Relaxed structures: C2/c Nb2O5(100) on R-3 CaPdF6(01-12)

1 cell of Nb2O5(100) on 1 of CaPdF6(01-12), with [010] along [2-1-10]; the film is strained by +3.9% and +2.9% in the plane and −2.3% along its normal. The learned potential PET-MAD placed the film on the substrate, for up to three pairs of terminations. DFT then relaxed up to 6 Å on each side of the interface, with the rest of the substrate held and the rest of the film rigid, and the same atoms of each slab alone.

The strained slab of C2/c Nb2O5(100) alone (12 Nb and 30 O atoms), relaxed in r2SCAN+rVV10:
42
Lattice="5.058 0 0 0 5.7043 0 0 0 30.24" pbc="T T F"
O 4.618 2.751 6.579
O 4.742 5.603 6.577
O 2.142 2.814 7.216
O 2.16 5.666 7.217
Nb 0.788 1.548 7.257
Nb 3.515 4.401 7.257
O 0.273 1.466 9.075
O 4.031 4.318 9.074
O 2.422 2.408 10.425
O 1.884 5.259 10.424
Nb 0.886 0.988 10.814
Nb 3.42 3.841 10.814
O 4.351 0.111 11.561
O 5.013 2.963 11.561
O 1.824 1.233 12.656
O 2.485 4.087 12.657
Nb 3.405 0.362 13.415
Nb 0.902 3.214 13.413
O 4.424 1.772 13.806
O 4.944 4.627 13.805
O 1.575 2.679 15.125
O 2.733 5.528 15.126
O 4.943 0.722 16.446
O 4.425 3.575 16.447
Nb 0.904 2.133 16.834
Nb 3.403 4.984 16.836
O 2.488 1.258 17.592
O 1.819 4.114 17.59
O 5.014 2.381 18.679
O 4.353 5.231 18.678
Nb 3.416 1.514 19.425
Nb 0.892 4.366 19.425
O 1.882 0.09 19.826
O 2.425 2.943 19.823
O 4.019 1.033 21.175
O 0.284 3.885 21.173
Nb 3.51 0.952 22.986
Nb 0.784 3.805 22.986
O 2.135 2.535 23.064
O 2.153 5.389 23.056
O 4.606 2.6 23.664
O 4.74 5.451 23.674
